Relaxed point defects in ReC4O4Cl (P21/c)

Each is one defect in a periodic cell, named by the atoms that it adds and removes. Nearby atoms may have rearranged, and its site needn't be the most stable one. Unless it was free, the lattice is the bulk crystal's, which may come from another functional.

W in place of one Re atom (C32Cl8O32Re7W, charge +1), loosely relaxed in r2SCAN+rVV10:
80
Lattice="9.5847 0 0.0432 0 11.235 0 -4.029 0 11.8722" pbc="T T T"
O 6.282 5.18 0.259
O 6.638 10.799 0.278
O 0.977 2.453 0.427
C 8.425 8.09 0.502
O 4.226 3.155 0.849
O 2.776 8.862 0.911
C 6.888 5.875 0.96
C 6.431 0.247 1.172
O 0.365 10.8 1.282
C 4.89 2.539 1.55
Cl 0.445 5.65 1.811
C 2.462 8.184 1.779
C -0.087 0.188 2.134
Re 7.907 7.016 2.117
Cl 7.855 2.972 2.28
C 6.353 8.081 2.363
O 5.401 8.733 2.516
Re 5.949 1.408 2.741
O 4.448 5.3 2.937
C 4.328 0.36 2.995
C 3.493 5.948 3.077
O 3.336 11.031 3.127
O 2.129 2.743 3.28
Re 1.944 7.026 3.335
C 1.096 2.263 3.434
Cl -0.18 8.378 3.58
W -0.706 1.349 3.702
C 7.408 5.901 3.704
Cl 7.107 10.997 4.225
C 5.391 2.57 4.293
C 2.926 8.15 4.524
O 7.118 5.258 4.609
C 1.349 5.867 4.851
C 0.472 0.328 5.025
O 4.991 3.216 5.145
O 3.514 8.832 5.252
C -1.138 2.5 5.354
O 6.632 8.09 5.602
O 1.015 5.19 5.717
O 1.139 10.981 5.752
O 4.318 0.434 6.142
O 4.421 6.078 6.208
O -1.26 3.123 6.309
C 6.389 8.724 6.529
O 1.99 2.465 6.582
O 0.72 8.038 6.823
C 4.895 10.991 6.888
C 4.132 5.383 7.076
C 2.591 3.096 7.347
O -1.608 6.069 7.346
C 0.396 8.667 7.724
Cl -1.577 11.214 7.791
Re 5.875 9.871 8.083
C -1.904 5.411 8.236
Cl 5.726 2.885 8.313
C 4.312 8.811 8.351
O 3.351 8.177 8.499
Re 3.574 4.18 8.568
O 2.458 0.248 8.776
C 2.011 5.241 8.865
O 1.047 5.864 9.028
C 1.491 10.87 8.967
O 0.146 2.563 9.341
Re -0.08 9.842 9.29
C -0.815 3.194 9.508
Cl -2.232 8.552 9.602
C 5.375 11.038 9.643
Re -2.379 4.241 9.808
C 3.061 3.02 10.118
Cl 5.052 5.539 10.125
O 5.073 0.458 10.534
C 0.916 8.705 10.468
C -0.519 11.006 10.843
O 2.737 2.374 11.009
C -1.378 5.373 10.985
O 1.53 8.044 11.193
C -2.846 3.101 11.37
O 4.644 8.693 11.432
O -0.77 6.043 11.708
O -0.692 0.453 11.756

W in place of one Re atom (C32Cl8O32Re7W, charge -1), relaxed in r2SCAN+rVV10:
80
Lattice="9.5847 0 0.0432 0 11.235 0 -4.029 0 11.8722" pbc="T T T"
O 6.287 5.158 0.209
O 6.41 10.791 0.279
O 0.918 2.497 0.431
C 8.404 8.098 0.517
O 4.019 3.204 0.705
C 6.884 5.848 0.925
O 2.966 8.943 0.937
C 6.128 0.245 1.155
O 0.414 10.812 1.377
C 4.626 2.561 1.451
Cl 0.424 5.654 1.754
C 2.558 8.255 1.779
Re 7.892 6.982 2.083
C 0.116 0.197 2.294
Cl 7.771 2.724 2.367
C 6.366 8.085 2.391
O 5.458 8.782 2.577
Re 5.608 1.447 2.655
O 4.568 5.372 2.886
C 4.026 0.419 2.961
C 3.579 5.998 3.03
O 3.046 11.064 3.139
W 1.983 7.047 3.309
O 2.188 2.997 3.406
C 1.217 2.387 3.58
Cl -0.248 8.354 3.574
C 7.435 5.842 3.67
Re -0.355 1.349 3.872
Cl 7.065 0.072 4.201
C 5.113 2.625 4.205
C 2.991 8.156 4.529
O 7.178 5.196 4.583
C 1.524 5.84 4.854
C 0.628 0.2 5.042
O 4.8 3.26 5.105
O 3.614 8.811 5.282
C -0.83 2.498 5.435
O 6.654 8.114 5.552
O 1.336 5.141 5.769
O 1.219 10.748 5.761
O 4.27 0.49 6.191
O 4.516 6.054 6.246
O -1.057 3.138 6.36
C 6.382 8.75 6.464
O 1.988 2.38 6.689
O 0.69 7.973 6.819
C 4.867 11.021 6.889
C 4.166 5.357 7.086
O -1.611 6.02 7.302
C 2.598 3.048 7.41
C 0.393 8.639 7.7
Cl -1.573 11.194 7.744
Re 5.865 9.873 8.048
C -1.892 5.378 8.21
Cl 5.748 2.865 8.322
C 4.307 8.812 8.313
O 3.349 8.177 8.477
Re 3.591 4.169 8.598
O 2.451 0.224 8.827
C 2.025 5.219 8.867
O 1.054 5.837 9.018
C 1.475 10.849 8.982
Re -0.094 9.809 9.264
O 0.147 2.55 9.377
C -0.811 3.191 9.533
Cl -2.239 8.497 9.531
C 5.391 10.995 9.632
Re -2.364 4.255 9.801
C 3.091 3.014 10.147
Cl 5.072 5.576 10.092
C 0.909 8.689 10.447
O 5.107 0.4 10.542
C -0.628 10.988 10.778
C -1.361 5.42 10.948
O 2.775 2.349 11.028
O 1.541 8.03 11.157
C -2.869 3.141 11.385
O 4.622 8.732 11.462
O -0.916 0.46 11.637
O -0.746 6.124 11.626

W in place of one Re atom (C32Cl8O32Re7W, atomic moments summing to 0.8 μB), relaxed in r2SCAN+rVV10:
80
Lattice="9.5847 0 0.0432 0 11.235 0 -4.029 0 11.8722" pbc="T T T"
O 6.331 5.16 0.25
O 6.467 10.797 0.276
O 0.934 2.493 0.42
C 8.441 8.107 0.544
O 4.03 3.218 0.735
O 2.794 8.914 0.877
C 6.937 5.845 0.959
C 6.172 0.253 1.146
O 0.422 10.831 1.374
C 4.638 2.556 1.465
Cl 0.465 5.6 1.745
C 2.398 8.243 1.725
Re 7.943 6.98 2.124
C 0.138 0.233 2.284
Cl 7.777 2.739 2.38
C 6.386 8.042 2.405
O 5.424 8.67 2.567
Re 5.631 1.438 2.657
C 4.06 0.394 2.944
O 4.513 5.418 2.884
C 3.516 5.995 3.014
O 3.086 11.02 3.11
W 1.842 7.04 3.28
O 2.188 3.046 3.421
C 1.226 2.418 3.591
C 7.461 5.841 3.705
Cl -0.24 8.41 3.65
Re -0.336 1.365 3.871
Cl 7.098 0.053 4.184
C 5.125 2.6 4.213
C 2.917 8.184 4.515
O 7.164 5.199 4.607
C 1.343 5.831 4.831
C 0.664 0.222 5.031
O 4.801 3.255 5.096
O 3.562 8.818 5.234
C -0.837 2.483 5.455
O 6.624 8.107 5.558
O 1.116 5.133 5.724
O 1.268 10.764 5.735
O 4.306 0.485 6.193
O 4.405 6.069 6.203
O -1.09 3.108 6.384
C 6.396 8.747 6.483
O 1.996 2.408 6.68
O 0.761 7.991 6.84
C 4.909 11.027 6.898
C 4.124 5.375 7.074
O -1.587 6.036 7.307
C 2.606 3.07 7.406
C 0.443 8.643 7.726
Cl -1.534 11.196 7.75
Re 5.905 9.878 8.058
C -1.876 5.392 8.21
Cl 5.749 2.89 8.307
C 4.346 8.82 8.337
O 3.386 8.186 8.498
Re 3.601 4.192 8.592
O 2.482 0.232 8.826
C 2.032 5.236 8.882
O 1.059 5.849 9.044
C 1.509 10.856 8.987
Re -0.062 9.814 9.274
O 0.163 2.561 9.361
C -0.797 3.196 9.519
Cl -2.208 8.503 9.544
C 5.426 11.019 9.637
Re -2.355 4.255 9.791
C 3.103 3.025 10.145
Cl 5.087 5.581 10.1
O 5.133 0.424 10.541
C 0.928 8.697 10.469
C -0.595 11.012 10.778
O 2.783 2.366 11.026
C -1.353 5.396 10.954
O 1.541 8.04 11.199
C -2.857 3.129 11.367
O 4.651 8.735 11.486
O -0.879 0.485 11.638
O -0.746 6.083 11.659
